Relaxed structures from a DFT study of these cases:
- an inhibitor layer of dichlorodimethylsilane (bound by SiMe2Cl2 → SiC2H5Cl2* + ½ H2) on bare Ru(0001)
- a full inhibitor layer of dichlorodimethylsilane (bound by SiMe2Cl2 → SiC2H5Cl2* + ½ H2) on bare Ru(0001)

They can include metastable forms and reference structures, such as a clean host or a free molecule. Learned potentials proposed many of the starting structures, and made any amorphous part.

A slab (C2Cl2H5Ru100Si), relaxed in r2SCAN+rVV10 with the first 50 atoms held:
110
Lattice="13.485 0 0 -6.7425 11.6784 0 0 0 25" pbc="T T F"
Ru 0 1.557 6
Ru 2.697 1.557 6
Ru 5.394 1.557 6
Ru 8.091 1.557 6
Ru 10.788 1.557 6
Ru -1.349 3.893 6
Ru 1.348 3.893 6
Ru 4.045 3.893 6
Ru 6.742 3.893 6
Ru 9.439 3.893 6
Ru -2.697 6.229 6
Ru 0 6.229 6
Ru 2.697 6.229 6
Ru 5.394 6.229 6
Ru 8.091 6.229 6
Ru -4.046 8.564 6
Ru -1.349 8.564 6
Ru 1.348 8.564 6
Ru 4.045 8.564 6
Ru 6.742 8.564 6
Ru -5.394 10.9 6
Ru -2.697 10.9 6
Ru 0 10.9 6
Ru 2.697 10.9 6
Ru 5.394 10.9 6
Ru 1.348 0.779 8.126
Ru 4.045 0.779 8.126
Ru 6.742 0.779 8.126
Ru 9.439 0.779 8.126
Ru 12.136 0.779 8.126
Ru 0 3.114 8.126
Ru 2.697 3.114 8.126
Ru 5.394 3.114 8.126
Ru 8.091 3.114 8.126
Ru 10.788 3.114 8.126
Ru -1.349 5.45 8.126
Ru 1.348 5.45 8.126
Ru 4.045 5.45 8.126
Ru 6.742 5.45 8.126
Ru 9.439 5.45 8.126
Ru -2.697 7.786 8.126
Ru 0 7.786 8.126
Ru 2.697 7.786 8.126
Ru 5.394 7.786 8.126
Ru 8.091 7.786 8.126
Ru -4.046 10.121 8.126
Ru -1.349 10.121 8.126
Ru 1.348 10.121 8.126
Ru 4.045 10.121 8.126
Ru 6.742 10.121 8.126
Ru 0.005 1.561 10.247
Ru 8.095 1.554 10.249
Ru 10.795 1.565 10.231
Ru 4.029 3.901 10.244
Ru -4.045 8.562 10.249
Ru 4.043 8.551 10.235
Ru 6.742 8.564 10.246
Ru -5.396 10.901 10.25
Ru 5.401 10.899 10.245
Ru 2.696 1.555 10.255
Ru 5.388 1.554 10.254
Ru -1.349 3.891 10.258
Ru 1.343 3.892 10.256
Ru 6.743 3.9 10.25
Ru 9.442 3.881 10.266
Ru -2.7 6.23 10.254
Ru -0.002 6.23 10.255
Ru 2.694 6.231 10.261
Ru 5.397 6.226 10.255
Ru 8.09 6.228 10.25
Ru -1.351 8.564 10.251
Ru 1.347 8.564 10.261
Ru -2.694 10.899 10.256
Ru 0.009 10.905 10.279
Ru 2.692 10.895 10.252
Ru 1.35 0.777 12.302
Ru 4.008 0.752 12.3
Ru 6.709 0.801 12.332
Ru 12.138 0.775 12.327
Ru 0 3.112 12.304
Ru 2.677 3.115 12.299
Ru 5.374 3.129 12.298
Ru 8.08 3.137 12.327
Ru 10.794 3.157 12.308
Ru -1.351 5.443 12.304
Ru 1.343 5.45 12.305
Ru 4.036 5.464 12.299
Ru 6.749 5.49 12.3
Ru 9.448 5.455 12.303
Ru -2.699 7.784 12.307
Ru -0.013 7.759 12.296
Ru 2.707 7.753 12.299
Ru 5.396 7.776 12.298
Ru 8.088 7.786 12.304
Ru -4.043 10.12 12.304
Ru -1.378 10.111 12.3
Ru 4.103 10.106 12.305
Ru 6.786 10.097 12.295
Ru 9.479 0.764 12.403
Ru 1.315 10.084 12.361
C 4.027 11.6 13.996
H 4.161 10.489 14.241
Cl 6.565 2.461 14.268
H 11.596 0.481 14.486
Si 9.017 0.33 14.592
Cl 1.362 10.09 14.928
H 9.266 2.227 16.113
C 8.855 1.22 16.209
H 7.817 1.295 16.529
H 9.419 0.672 16.968

A slab (C10Cl10H25Ru100Si5), relaxed in r2SCAN+rVV10 with the first 50 atoms held:
150
Lattice="13.485 0 0 -6.7425 11.6784 0 0 0 25" pbc="T T F"
Ru 0 1.557 6
Ru 2.697 1.557 6
Ru 5.394 1.557 6
Ru 8.091 1.557 6
Ru 10.788 1.557 6
Ru -1.349 3.893 6
Ru 1.348 3.893 6
Ru 4.045 3.893 6
Ru 6.742 3.893 6
Ru 9.439 3.893 6
Ru -2.697 6.229 6
Ru 0 6.229 6
Ru 2.697 6.229 6
Ru 5.394 6.229 6
Ru 8.091 6.229 6
Ru -4.046 8.564 6
Ru -1.349 8.564 6
Ru 1.348 8.564 6
Ru 4.045 8.564 6
Ru 6.742 8.564 6
Ru -5.394 10.9 6
Ru -2.697 10.9 6
Ru 0 10.9 6
Ru 2.697 10.9 6
Ru 5.394 10.9 6
Ru 1.348 0.779 8.126
Ru 4.045 0.779 8.126
Ru 6.742 0.779 8.126
Ru 9.439 0.779 8.126
Ru 12.136 0.779 8.126
Ru 0 3.114 8.126
Ru 2.697 3.114 8.126
Ru 5.394 3.114 8.126
Ru 8.091 3.114 8.126
Ru 10.788 3.114 8.126
Ru -1.349 5.45 8.126
Ru 1.348 5.45 8.126
Ru 4.045 5.45 8.126
Ru 6.742 5.45 8.126
Ru 9.439 5.45 8.126
Ru -2.697 7.786 8.126
Ru 0 7.786 8.126
Ru 2.697 7.786 8.126
Ru 5.394 7.786 8.126
Ru 8.091 7.786 8.126
Ru -4.046 10.121 8.126
Ru -1.349 10.121 8.126
Ru 1.348 10.121 8.126
Ru 4.045 10.121 8.126
Ru 6.742 10.121 8.126
Ru 8.078 1.568 10.201
Ru -1.341 3.881 10.249
Ru 4.038 3.901 10.248
Ru 6.736 3.893 10.246
Ru 9.442 3.88 10.199
Ru -2.705 6.234 10.222
Ru 0.005 6.239 10.243
Ru 8.086 6.218 10.223
Ru 6.739 8.545 10.242
Ru -1.358 8.58 10.222
Ru -5.374 10.903 10.248
Ru -2.68 10.914 10.203
Ru 2.709 1.537 10.272
Ru 5.401 1.537 10.272
Ru -0.005 1.55 10.272
Ru 10.809 1.554 10.252
Ru 1.344 3.884 10.26
Ru 2.708 6.235 10.252
Ru 5.393 6.242 10.299
Ru -4.047 8.56 10.251
Ru 1.344 8.555 10.256
Ru 4.042 8.559 10.261
Ru -0.001 10.907 10.278
Ru 2.697 10.882 10.258
Ru 5.391 10.915 10.264
Ru 1.334 0.774 12.336
Ru 9.438 0.808 12.254
Ru -0.029 3.125 12.327
Ru 2.708 3.088 12.274
Ru 5.385 3.109 12.271
Ru 8.106 3.136 12.289
Ru 10.781 3.141 12.272
Ru 4.048 5.42 12.335
Ru 9.441 5.4 12.276
Ru -1.41 5.455 12.28
Ru 1.333 5.462 12.284
Ru -2.66 7.741 12.292
Ru 0.05 7.75 12.319
Ru 5.398 7.81 12.343
Ru -4.078 10.106 12.308
Ru -1.392 10.104 12.323
Ru 1.381 10.118 12.338
Ru 4.043 10.126 12.287
Ru 6.778 10.107 12.273
Ru 4.025 0.825 12.385
Ru 12.083 0.774 12.367
Ru 6.746 5.409 12.355
Ru 8.105 7.842 12.427
Ru 6.724 0.768 12.483
Ru 2.707 7.779 12.527
C 8.077 1.714 13.749
C -5.245 9.344 13.82
C 1.29 7.068 13.852
H 8.989 1.108 14.105
H 7.218 9.824 14.103
C 3.857 2.072 14.183
H 3.114 2.961 14.151
H 1.297 5.952 14.161
Si 8.553 6.337 14.21
Cl -1.704 6.716 14.353
C 11.698 0.513 14.503
H 4.79 2.588 14.501
Si -0.17 11.569 14.578
H 10.673 0.165 14.691
H 7.846 2.286 14.652
H 0.844 7.549 14.726
Si 3.442 7.476 14.677
Cl -0.228 3.435 14.836
H -4.767 9.336 14.804
Cl -1.607 9.965 14.812
Cl 1.271 0.599 14.884
Cl 6.906 4.97 14.865
Cl 3.8 5.344 14.889
Cl 5.505 8.112 14.891
Cl 1.551 10.257 14.876
H 5.606 11.391 14.87
Si 11.92 1.958 15.601
Si 2.961 1.501 15.715
Cl 10.192 3.088 15.77
C 8.993 6.864 15.956
H -3.749 7.661 15.957
C 6.622 0.718 16.265
H 5.988 1.605 16.329
H 7.651 1.033 16.446
H 2.039 3.723 16.353
C 2.946 7.872 16.447
H 9.392 6.011 16.509
H 8.083 7.208 16.452
H 1.905 7.639 16.669
H 3.125 8.924 16.67
C 2.509 2.885 16.862
Cl 3.57 0.037 17.032
H 6.327 0.021 17.048
H 3.59 7.275 17.097
C 12.463 1.642 17.349
H 3.43 3.243 17.333
H -0.127 1.022 17.388
H 1.851 2.521 17.652
H 11.658 1.112 17.864
H -0.839 2.578 17.88

A slab (C10Cl10H25Ru100Si5), relaxed in r2SCAN+rVV10 with the first 50 atoms held:
150
Lattice="13.485 0 0 -6.7425 11.6784 0 0 0 25" pbc="T T F"
Ru 0 1.557 6
Ru 2.697 1.557 6
Ru 5.394 1.557 6
Ru 8.091 1.557 6
Ru 10.788 1.557 6
Ru -1.349 3.893 6
Ru 1.348 3.893 6
Ru 4.045 3.893 6
Ru 6.742 3.893 6
Ru 9.439 3.893 6
Ru -2.697 6.229 6
Ru 0 6.229 6
Ru 2.697 6.229 6
Ru 5.394 6.229 6
Ru 8.091 6.229 6
Ru -4.046 8.564 6
Ru -1.349 8.564 6
Ru 1.348 8.564 6
Ru 4.045 8.564 6
Ru 6.742 8.564 6
Ru -5.394 10.9 6
Ru -2.697 10.9 6
Ru 0 10.9 6
Ru 2.697 10.9 6
Ru 5.394 10.9 6
Ru 1.348 0.779 8.126
Ru 4.045 0.779 8.126
Ru 6.742 0.779 8.126
Ru 9.439 0.779 8.126
Ru 12.136 0.779 8.126
Ru 0 3.114 8.126
Ru 2.697 3.114 8.126
Ru 5.394 3.114 8.126
Ru 8.091 3.114 8.126
Ru 10.788 3.114 8.126
Ru -1.349 5.45 8.126
Ru 1.348 5.45 8.126
Ru 4.045 5.45 8.126
Ru 6.742 5.45 8.126
Ru 9.439 5.45 8.126
Ru -2.697 7.786 8.126
Ru 0 7.786 8.126
Ru 2.697 7.786 8.126
Ru 5.394 7.786 8.126
Ru 8.091 7.786 8.126
Ru -4.046 10.121 8.126
Ru -1.349 10.121 8.126
Ru 1.348 10.121 8.126
Ru 4.045 10.121 8.126
Ru 6.742 10.121 8.126
Ru 8.083 1.558 10.231
Ru 10.809 1.559 10.231
Ru -1.334 3.902 10.202
Ru 4.034 3.891 10.201
Ru 9.458 3.904 10.217
Ru 8.102 6.211 10.241
Ru 1.36 8.55 10.228
Ru -5.4 10.895 10.249
Ru -2.7 10.917 10.239
Ru -0.014 1.556 10.251
Ru 2.704 1.562 10.261
Ru 5.394 1.576 10.289
Ru 1.348 3.884 10.264
Ru 6.721 3.89 10.253
Ru -2.688 6.219 10.257
Ru -0.009 6.226 10.255
Ru 2.7 6.232 10.266
Ru 5.39 6.226 10.269
Ru -4.051 8.563 10.259
Ru -1.354 8.569 10.26
Ru 4.052 8.555 10.258
Ru 6.736 8.56 10.253
Ru -0.002 10.892 10.259
Ru 2.702 10.884 10.256
Ru 5.39 10.898 10.27
Ru 6.763 0.735 12.331
Ru 1.346 0.802 12.265
Ru 9.475 0.797 12.254
Ru -0.003 3.107 12.281
Ru 2.676 3.085 12.303
Ru 10.746 3.117 12.313
Ru -1.374 5.393 12.284
Ru 1.299 5.433 12.324
Ru 4.052 5.457 12.306
Ru 6.759 5.476 12.311
Ru 5.369 7.748 12.286
Ru 8.074 7.739 12.292
Ru -2.674 7.767 12.314
Ru 0.01 7.788 12.283
Ru 2.677 7.783 12.349
Ru -4.03 10.142 12.294
Ru -1.369 10.134 12.29
Ru 1.345 10.075 12.279
Ru 4.037 10.118 12.333
Ru 6.753 10.098 12.318
Ru 4.025 0.711 12.382
Ru 12.181 0.805 12.353
Ru 8.16 3.075 12.365
Ru 9.428 5.483 12.356
Ru 5.367 3.098 12.483
C 9.513 2.435 13.809
C 1.39 8.363 14.047
H 9.472 1.307 14.084
C 8.414 6.256 14.107
Si 6.879 2.681 14.22
Cl 3.917 3.945 14.222
H 8.121 7.368 14.211
H 0.283 8.054 14.173
H -3.654 10.302 14.204
C -2.84 11.119 14.179
H 1.376 9.424 14.397
H -1.903 10.537 14.395
C 12.414 1.154 14.493
H 7.502 5.726 14.461
H -0.12 1.629 14.75
Cl 7.097 0.53 14.821
H 1.846 1.733 14.847
H 11.631 1.846 14.818
H 9.681 2.865 14.799
Cl 6.912 9.888 14.817
Cl 3.702 10.386 14.928
Cl 1.116 5.432 14.991
Cl -2.494 7.799 14.951
Si 5.503 11.312 15.448
Si 9.603 6.326 15.522
Si 1.949 7.309 15.462
H 6.575 4.518 15.842
Cl 3.964 7.054 15.81
Si 3.418 0.136 15.861
C 2.185 1.517 15.866
C 6.849 3.464 15.92
Cl -2.696 4.71 16.001
H 2.656 2.425 16.243
H 7.831 3.375 16.394
H 1.334 1.283 16.504
H 6.113 2.97 16.553
H 8.124 7.673 16.948
H 0.118 7.872 16.991
Cl -4.117 10.252 17.01
Cl 4.942 0.721 17.127
C 8.8 6.832 17.111
C 1.204 7.808 17.082
C 5.554 11.268 17.301
H 1.584 8.791 17.372
H 8.22 5.986 17.491
H 11.55 0.273 17.711
H 5.345 10.261 17.668
H 6.538 11.567 17.667
H -3.95 7.112 17.866
H 1.452 7.097 17.871

A slab (C6Cl6H15Ru100Si3), relaxed in r2SCAN+rVV10 with the first 50 atoms held:
130
Lattice="13.485 0 0 -6.7425 11.6784 0 0 0 25" pbc="T T F"
Ru 0 1.557 6
Ru 2.697 1.557 6
Ru 5.394 1.557 6
Ru 8.091 1.557 6
Ru 10.788 1.557 6
Ru -1.349 3.893 6
Ru 1.348 3.893 6
Ru 4.045 3.893 6
Ru 6.742 3.893 6
Ru 9.439 3.893 6
Ru -2.697 6.229 6
Ru 0 6.229 6
Ru 2.697 6.229 6
Ru 5.394 6.229 6
Ru 8.091 6.229 6
Ru -4.046 8.564 6
Ru -1.349 8.564 6
Ru 1.348 8.564 6
Ru 4.045 8.564 6
Ru 6.742 8.564 6
Ru -5.394 10.9 6
Ru -2.697 10.9 6
Ru 0 10.9 6
Ru 2.697 10.9 6
Ru 5.394 10.9 6
Ru 1.348 0.779 8.126
Ru 4.045 0.779 8.126
Ru 6.742 0.779 8.126
Ru 9.439 0.779 8.126
Ru 12.136 0.779 8.126
Ru 0 3.114 8.126
Ru 2.697 3.114 8.126
Ru 5.394 3.114 8.126
Ru 8.091 3.114 8.126
Ru 10.788 3.114 8.126
Ru -1.349 5.45 8.126
Ru 1.348 5.45 8.126
Ru 4.045 5.45 8.126
Ru 6.742 5.45 8.126
Ru 9.439 5.45 8.126
Ru -2.697 7.786 8.126
Ru 0 7.786 8.126
Ru 2.697 7.786 8.126
Ru 5.394 7.786 8.126
Ru 8.091 7.786 8.126
Ru -4.046 10.121 8.126
Ru -1.349 10.121 8.126
Ru 1.348 10.121 8.126
Ru 4.045 10.121 8.126
Ru 6.742 10.121 8.126
Ru 8.101 1.549 10.2
Ru -0.01 1.55 10.249
Ru 10.778 1.558 10.243
Ru -1.348 3.906 10.247
Ru 2.703 6.23 10.249
Ru 8.093 6.236 10.247
Ru 1.354 8.555 10.219
Ru 4.05 8.561 10.244
Ru -5.395 10.894 10.229
Ru -2.689 10.896 10.25
Ru 2.698 10.902 10.234
Ru 2.697 1.55 10.262
Ru 5.409 1.554 10.275
Ru 1.349 3.895 10.255
Ru 4.044 3.896 10.263
Ru 6.739 3.885 10.258
Ru 9.433 3.898 10.263
Ru -2.693 6.231 10.26
Ru -0.001 6.225 10.263
Ru 5.397 6.23 10.263
Ru -4.052 8.559 10.257
Ru -1.354 8.563 10.256
Ru 6.739 8.563 10.269
Ru 0.003 10.917 10.263
Ru 5.399 10.897 10.269
Ru 1.317 0.834 12.293
Ru 4.03 0.76 12.34
Ru 9.447 0.77 12.326
Ru 12.059 0.782 12.337
Ru -0.009 3.1 12.303
Ru 2.718 3.103 12.291
Ru 8.101 3.139 12.33
Ru 5.36 3.168 12.312
Ru 10.807 3.162 12.283
Ru 1.366 5.441 12.335
Ru -1.386 5.454 12.302
Ru 4.085 5.454 12.295
Ru 6.744 5.452 12.301
Ru 9.448 5.464 12.305
Ru -2.704 7.782 12.3
Ru -0.001 7.797 12.316
Ru 2.674 7.81 12.327
Ru 5.382 7.773 12.307
Ru 8.094 7.755 12.297
Ru -4.018 10.092 12.279
Ru -1.364 10.103 12.286
Ru 1.364 10.082 12.309
Ru 4.04 10.129 12.28
Ru 6.762 10.116 12.342
Ru 6.733 0.778 12.511
C 8.227 1.534 13.776
C 1.429 8.438 14.031
C 1.118 2.023 14.108
H 8.139 2.702 14.079
H 0.341 8.102 14.229
H 0.315 2.819 14.271
H 1.434 9.504 14.384
H 2.046 2.432 14.548
Si 5.894 0.83 14.645
Cl 3.766 0.169 14.791
H 8.503 1.167 14.773
Cl 11.814 0.921 14.942
Cl 1.621 5.443 14.943
Cl 7.33 10.299 14.853
Si 0.4 0.713 15.201
H 5.168 3.14 15.186
Si 2.201 7.438 15.374
Cl 4.252 7.533 15.557
C 5.728 2.36 15.714
H 6.711 2.764 15.963
Cl -0.048 11.095 16.025
H 5.207 2.115 16.642
C 0.804 0.865 17
H 0.427 7.699 17.042
C 1.517 7.765 17.061
H 1.868 0.677 17.155
H 0.581 1.879 17.339
H 1.793 8.774 17.374
H 0.233 0.154 17.597
H 1.905 7.055 17.792
